Relaxed structures from a DFT study of these cases:
- W on In's site with added H near the interface of amorphous HfO2 on amorphous In3GaZn2O8
- W on In's site near the interface of amorphous HfO2 on amorphous In3GaZn2O8

They can include metastable forms and reference structures, such as a clean host or a free molecule. Learned potentials proposed many of the starting structures, and made any amorphous part.

A periodic cell (Ga10HHf40In29O160WZn20), relaxed in HSE06:
261
Lattice="11 0 0 0 11 0 0 0 26.6804" pbc="T T T"
O 4.329 5.767 0.321
In 1.718 9.24 0.257
O 5.081 10.989 0.477
Ga 0.815 4.081 0.731
O 3.477 8.279 0.707
O 10.486 5.389 0.884
In 9.626 1.82 0.955
Zn 5.118 1.857 1.06
O 0.41 7.772 1.101
O 7.021 5.292 1.42
Zn 6.907 7.378 1.394
O 7.41 9.672 1.465
O 8.856 7.352 1.553
In 9.606 9.389 1.795
In 1.898 0.942 1.925
O 0.594 2.585 1.874
O 1.935 5.062 1.942
In 4.873 9.512 1.949
O 0.701 10.208 1.869
In 3.67 6.518 2.11
In 8.897 5.261 2.331
Zn 7.239 0.382 2.371
O 3.581 2.144 2.357
Ga 0.739 6.458 2.392
O 9.245 0.394 2.476
O 6.428 2.249 2.531
Zn 5.95 4.105 2.456
O 9.159 3.195 2.739
O 5.4 7.616 2.735
O 3.136 10.416 2.887
Zn 3.027 3.795 3.203
O 2.123 7.353 3.263
O 4.602 5.021 3.431
O 10.513 5.922 3.644
O 5.782 10.669 3.568
In 1.544 9.263 3.661
Zn 4.262 0.876 3.773
O 10.28 9.072 3.88
Zn 7.784 2.431 3.972
In 10.998 3.35 3.964
O 7.905 5.601 4.22
O 0.679 1.27 4.268
In 9.975 0.09 4.531
In 5.812 6.564 4.617
O 1.881 3.896 4.727
In 9.281 7.367 4.685
O 8.039 0.662 4.947
O 7.32 8.064 4.911
In 6.682 9.913 5.332
O 3.528 1.343 5.452
O 9.799 3.632 5.63
O 3.872 6.884 5.614
O 7.084 3.074 5.704
O 1.902 9.341 5.708
Ga 8.106 4.637 5.833
In 2.662 5.212 6.103
In 1.576 1.167 6.183
O 6.339 5.49 6.323
Ga 3.383 8.448 6.417
O 4.794 9.683 6.378
O 10.737 0.005 6.57
O 9.985 7.875 6.588
Ga 4.329 0.423 6.815
In 7.711 1.423 6.943
Zn 5.526 3.601 6.903
Zn 0.396 9.147 6.958
O 7.51 10.355 7.231
O 1.012 5.435 7.316
O 5.624 1.561 7.406
O 3.833 4.286 7.512
O 8.826 5.253 7.477
In 10.599 3.905 7.62
O 2.842 0.34 7.893
O 0.921 2.218 7.936
Ga 9.238 6.961 7.946
O 9.157 2.267 8.137
Zn 6.417 6.082 8.097
O 2.762 8.087 8.138
In 10.467 0.582 8.594
Zn 1.513 6.613 8.716
O 6.337 4.144 8.834
O 7.636 7.533 8.778
O 0.566 9.648 8.961
In 7.136 9.645 9.089
Zn 2.264 1.972 9.337
O 10.535 6.953 9.335
Zn 5.476 1.379 9.37
In 2.746 9.862 9.369
In 4.287 4.585 9.546
In 8.045 3.412 9.717
O 5.25 6.515 9.687
O 7.332 1.292 9.75
O 10.081 4.237 9.796
O 5.152 10.408 9.765
O 4.084 2.543 9.886
O 9.096 10.016 9.874
O 2.593 5.899 10.229
Ga 10.415 8.682 10.154
O 10.635 1.031 10.624
O 2.541 0.433 10.746
In 3.783 7.611 10.798
Ga 9.798 5.83 10.86
In 6.918 6.96 10.903
O 1.745 3.061 11.089
In 8.625 0.714 11.225
O 7.982 5.237 11.183
O 9.137 7.61 11.313
O 6.79 9.037 11.299
In 10.731 2.975 11.512
O 0.714 8.186 11.516
Ga 5.495 10.373 11.62
O 8.642 2.754 11.767
In 3.669 2.137 11.921
Zn 1.101 0.429 12.02
O 4.025 4.288 11.99
In 2.006 4.971 12.024
H 2.653 9.527 12.074
O 5.532 1.125 12.3
O 10.837 5.089 12.256
O 5.282 6.856 12.455
In 8.519 8.892 12.809
Zn 8 4.172 12.935
O 2.174 9.739 12.892
O 7.904 10.882 12.94
O 10.907 1.465 13.201
Ga 4.953 5.218 13.236
W 0.77 8.244 13.338
O 2.192 6.834 13.397
O 10.471 9.602 13.444
O 5.145 9.975 13.504
O 2.705 1.304 13.552
O 1.519 3.936 13.833
O 6.274 4.089 13.754
O 10.55 7.091 13.933
Zn 5.657 8.094 13.947
O 7.53 7.838 14.178
Hf 6.359 0.571 14.267
Zn 3.341 10.567 14.27
Zn 9.862 0.308 14.477
O 8.928 4.801 14.49
Hf 10.984 5.109 14.537
Hf 1.223 2.1 14.721
O 4.276 5.413 14.975
O 1.614 8.597 15.043
O 5.119 1.969 15.137
O 8.164 0.536 15.331
O 10.659 3.232 15.435
Zn 8.301 6.668 15.452
Hf 2.973 6.984 15.482
O 0.476 0.261 15.624
O 4.678 8.125 15.612
Hf 5.738 3.936 15.762
O 1.474 5.722 15.981
O 5.875 10.794 16.121
O 3.079 10.693 16.189
O 2.439 2.376 16.31
O 7.394 2.797 16.33
O 6.963 5.404 16.416
O 9.97 5.939 16.362
Hf 9.067 3.972 16.556
Hf 1.268 9.821 16.763
Hf 4.274 1.224 16.892
O 7.578 7.93 17.051
Hf 5.757 8.955 17.156
Hf 7.777 0.925 17.28
O 4.629 3.429 17.346
O 2.462 7.804 17.381
O 10.755 8.327 17.417
Hf 0.559 6.411 17.728
O 9.451 10.705 17.682
O 0.063 4.139 17.753
Hf 1.946 3.355 17.971
O 9.243 2.14 18.118
O 5.921 1.302 18.295
O 8.534 4.689 18.328
Hf 8.976 8.82 18.348
Hf 7.002 6.094 18.365
O 5.247 7.427 18.378
O 4.452 9.946 18.463
O 7.175 10.052 18.464
O 1.286 10.693 18.558
O 3.334 1.923 18.706
O 2.141 5.197 18.785
O 0.874 2.127 19.166
Hf 10.451 0.577 19.262
O 5.888 4.884 19.337
Hf 3.545 8.177 19.381
Hf 5.216 3.042 19.45
Hf 9.997 3.699 19.496
O 8.289 7.229 19.512
O 10.627 5.921 19.563
O 1.445 7.746 19.789
O 9.976 9.521 19.997
Hf 5.859 10.719 20.009
Hf 2.468 0.718 20.136
O 6.816 2.514 20.486
O 4.501 1.063 20.726
O 9.77 1.944 20.677
Hf 1.486 5.811 20.685
O 3.589 6.618 20.666
O 2.685 9.741 20.742
O 8.691 4.539 20.79
O 5.038 9.064 20.865
O 0.593 0.211 21.034
O 4.266 3.71 21.149
O 0.438 4.003 21.054
Hf 9.257 6.385 21.184
Hf 0.668 9.102 21.22
O 7.303 10.663 21.335
O 2.26 1.954 21.747
O 0.071 7.003 21.922
Hf 7.443 3.524 22.019
Hf 0.262 2.153 22.104
O 7.994 7.654 22.102
Hf 4.372 5.522 22.227
O 6.384 5.245 22.387
O 2.239 5.66 22.552
Hf 3.885 9.148 22.587
Hf 4.132 2.174 22.661
Hf 8.178 9.569 22.659
O 1.945 8.583 22.82
O 10.192 9.417 22.797
O 4.177 0.045 23.101
O 8.825 5.413 23.103
O 6.173 2.374 23.243
O 8.898 2.643 23.247
O 4.794 7.391 23.253
O 4.024 4.073 23.627
O 0.567 0.697 23.719
O 0.422 3.266 23.81
Hf 7.231 6.631 23.819
Hf 1.331 6.896 23.85
O 8.611 10.955 24.22
O 7.254 8.696 24.255
Hf 9.716 4.226 24.541
O 3.203 1.843 24.551
Hf 7.525 1.718 24.668
Hf 10.485 10.262 24.701
O 3.743 9.208 24.829
O 6.127 0.219 24.9
O 10.911 5.926 24.902
O 5.732 5.814 24.994
O 2.796 6.325 25.046
Hf 4.118 0.125 25.245
O 0.574 8.522 25.232
Hf 1.161 1.907 25.262
O 8.019 3.54 25.441
O 8.378 6.304 25.492
Hf 3.849 4.339 25.601
Hf 4.474 7.404 25.603
Hf 7.262 9.926 26.085
O 10.843 0.577 26.191
O 10.573 3.121 26.181
O 9.274 9.174 26.202
O 2.146 3.53 26.253
Zn 6.747 4.7 26.297
O 5.275 3.173 26.356
Hf 10.005 7.127 26.361
O 2.378 0.299 26.476
O 6.049 8.295 26.535
O 7.941 0.987 26.6

A periodic cell (Ga10Hf40In30O160Zn20), relaxed in r2SCAN:
260
Lattice="11 0 0 0 11 0 0 0 26.6804" pbc="T T T"
In 1.725 9.242 0.233
O 4.364 5.724 0.334
O 5.058 0.008 0.501
Ga 0.853 4.075 0.728
O 3.464 8.249 0.731
In 9.639 1.834 0.925
O 10.522 5.39 0.919
Zn 5.055 1.873 1.042
O 0.4 7.788 1.132
O 7.011 5.3 1.43
Zn 6.916 7.394 1.407
O 7.418 9.633 1.463
O 8.86 7.33 1.628
In 9.617 9.386 1.766
In 1.893 0.956 1.943
O 0.589 2.615 1.911
In 4.871 9.496 1.929
O 0.706 10.218 1.884
O 1.955 5.045 1.97
In 3.661 6.505 2.102
Zn 7.219 0.433 2.176
In 8.886 5.242 2.332
O 9.238 0.404 2.443
O 3.574 2.169 2.391
Zn 5.888 4.115 2.397
Ga 0.732 6.437 2.39
O 6.413 2.279 2.479
O 9.155 3.191 2.786
O 5.394 7.602 2.753
O 3.139 10.417 2.912
Zn 3.022 3.794 3.28
O 2.11 7.314 3.308
O 4.608 5.013 3.476
O 5.8 10.717 3.495
O 10.525 5.871 3.664
In 1.547 9.24 3.651
Zn 4.261 0.866 3.789
Zn 7.718 2.438 3.925
O 10.27 9.089 3.872
In 0.005 3.408 3.988
O 0.703 1.296 4.244
O 7.919 5.598 4.269
In 9.967 0.138 4.456
In 5.805 6.552 4.632
In 9.25 7.369 4.617
O 1.874 3.957 4.794
O 8.019 0.686 4.883
O 7.295 8.075 4.874
In 6.636 9.932 5.26
O 3.534 1.389 5.45
O 7.071 3.108 5.665
O 9.819 3.627 5.699
O 3.902 6.946 5.658
O 1.854 9.357 5.711
Ga 8.132 4.637 5.887
In 1.569 1.117 6.178
In 2.675 5.293 6.182
O 4.761 9.736 6.303
O 6.359 5.507 6.397
O 10.644 0.054 6.488
O 9.961 7.838 6.507
Ga 3.358 8.51 6.478
Ga 4.291 0.45 6.854
In 7.686 1.404 6.852
Zn 5.527 3.603 6.881
Zn 0.297 9.168 6.901
O 7.428 10.344 7.159
O 5.629 1.556 7.38
O 1.063 5.583 7.412
O 3.894 4.322 7.516
In 10.69 4.021 7.644
O 8.831 5.231 7.552
O 2.77 0.301 7.84
O 0.856 2.264 7.855
Ga 9.241 7 7.935
Zn 6.24 6.323 8.047
O 2.866 8.131 8.2
O 8.92 2.203 8.257
In 10.396 0.622 8.549
O 7.625 7.559 8.648
O 0.47 9.725 8.792
O 6.295 3.741 8.929
Zn 1.536 6.781 8.919
In 7.166 9.592 9.06
Zn 5.707 1.816 9.349
Zn 2.114 2.072 9.34
O 10.539 7.101 9.284
In 2.487 9.902 9.498
In 4.309 4.515 9.623
O 9.095 10.132 9.613
In 8.185 3.679 9.677
O 5.391 6.415 9.744
O 4.005 2.467 9.825
O 10.198 4.326 9.759
O 6.706 0.421 10.096
O 2.717 5.77 10.19
Ga 10.419 8.88 10.206
O 4.441 9.505 10.291
O 10.501 1.217 10.501
O 2.275 0.617 10.633
In 3.807 7.537 10.743
O 1.73 8.143 10.727
Ga 9.887 5.977 10.794
O 1.704 3.143 11.083
O 8.066 5.291 11.142
In 6.982 7.034 11.139
In 8.611 0.603 11.199
O 9.153 7.668 11.227
O 6.856 9.065 11.161
Ga 5.542 10.371 11.549
O 8.511 2.723 11.6
In 10.708 3.006 11.602
In 3.568 1.999 11.874
O 10.682 9.666 11.921
O 4.086 4.183 11.988
Zn 0.996 0.216 12.055
In 2.061 4.938 12.076
O 10.896 5.295 12.163
O 5.46 1.089 12.344
O 5.135 6.901 12.424
O 2.467 9.937 12.671
Zn 8.107 4.177 12.888
In 1.255 8.368 12.921
In 8.999 8.826 13.001
O 8.052 10.778 12.997
O 10.868 1.478 13.124
Ga 4.961 5.198 13.212
O 2.184 6.513 13.499
O 5.28 9.9 13.506
O 2.726 1.425 13.646
O 6.416 4.228 13.724
O 7.584 7.566 13.834
O 1.164 3.969 13.902
O 10.524 7.581 13.877
Zn 5.751 8.089 13.954
Hf 6.353 0.472 14.231
Zn 3.261 10.519 14.243
O 9.235 4.686 14.364
Hf 0.056 5.689 14.398
Zn 9.767 0.795 14.662
Hf 1.184 2.144 14.696
O 4.325 5.318 14.954
O 5.219 1.989 15.104
O 1.958 8.569 15.081
O 0.473 0.035 15.352
O 8.083 0.434 15.391
Zn 8.27 6.739 15.43
Hf 3.065 6.949 15.516
O 10.36 2.494 15.644
Hf 5.816 3.93 15.719
O 4.84 8.019 15.651
O 1.494 5.75 16.009
O 5.805 10.772 16.131
O 3.092 10.758 16.189
O 2.436 2.427 16.268
O 7.495 2.827 16.337
O 7.003 5.457 16.344
O 9.998 6.014 16.256
Hf 9.227 3.954 16.398
Hf 1.294 9.792 16.597
Hf 4.306 1.253 16.811
O 7.65 7.988 16.948
Hf 5.8 8.958 17.168
Hf 7.795 0.948 17.31
O 4.7 3.449 17.323
O 10.831 8.306 17.4
O 2.584 7.656 17.485
O 0.068 4.104 17.642
O 9.51 10.685 17.628
Hf 0.624 6.423 17.733
Hf 1.949 3.329 17.951
O 8.592 4.635 18.233
O 5.928 1.291 18.277
O 9.199 2.044 18.308
Hf 7.065 6.034 18.317
Hf 9.037 8.816 18.286
O 5.341 7.403 18.411
O 4.476 9.896 18.519
O 7.226 10.05 18.484
O 1.307 10.69 18.491
O 3.354 1.918 18.671
O 2.152 5.14 18.815
Hf 10.472 0.536 19.245
O 0.862 2.13 19.162
O 5.979 4.84 19.35
Hf 3.574 8.117 19.322
Hf 5.232 3.018 19.404
Hf 9.997 3.655 19.45
O 10.643 5.86 19.544
O 8.338 7.201 19.45
O 1.432 7.694 19.787
O 9.994 9.482 19.986
Hf 5.911 10.71 20.019
Hf 2.502 0.644 20.052
O 6.812 2.434 20.483
O 4.517 1.031 20.71
O 9.805 1.913 20.74
Hf 1.493 5.763 20.684
O 3.613 6.596 20.671
O 2.728 9.672 20.722
O 8.693 4.507 20.765
O 5.139 9.072 20.942
O 0.648 0.163 21.014
O 4.292 3.688 21.129
O 0.451 3.98 21.069
Hf 9.268 6.36 21.132
Hf 0.693 9.063 21.192
O 7.365 10.7 21.358
O 2.303 1.914 21.691
O 0.065 6.965 21.93
Hf 7.455 3.464 21.981
Hf 0.326 2.126 22.059
O 7.996 7.629 22.076
Hf 4.395 5.484 22.194
O 6.406 5.201 22.384
Hf 4.137 2.136 22.619
O 2.26 5.626 22.561
Hf 3.91 9.121 22.553
Hf 8.186 9.543 22.646
O 1.952 8.553 22.822
O 10.195 9.404 22.795
O 4.189 0.015 23.104
O 8.851 5.399 23.114
O 6.173 2.349 23.259
O 8.86 2.619 23.289
O 4.796 7.359 23.286
O 4.031 4.045 23.612
O 0.609 0.652 23.723
O 0.426 3.227 23.808
Hf 7.248 6.596 23.792
Hf 1.341 6.865 23.827
O 7.26 8.657 24.261
O 8.598 10.926 24.266
O 3.206 1.824 24.539
Hf 9.725 4.189 24.52
Hf 7.503 1.718 24.689
Hf 10.494 10.246 24.677
O 6.125 0.184 24.918
O 10.922 5.897 24.916
O 3.719 9.188 24.867
O 5.752 5.782 24.993
O 2.792 6.294 25.075
Hf 4.119 0.109 25.234
O 0.569 8.493 25.238
Hf 1.178 1.887 25.252
O 8.074 3.502 25.531
O 8.373 6.3 25.525
Hf 3.877 4.307 25.578
Hf 4.477 7.372 25.574
Hf 7.276 9.879 26.056
O 10.836 0.568 26.194
O 10.619 3.13 26.195
O 9.284 9.14 26.22
O 5.324 3.137 26.32
O 2.192 3.49 26.279
Zn 6.787 4.713 26.29
Hf 10.028 7.099 26.349
O 2.381 0.306 26.497
O 6.024 8.29 26.558
O 7.908 0.956 26.666
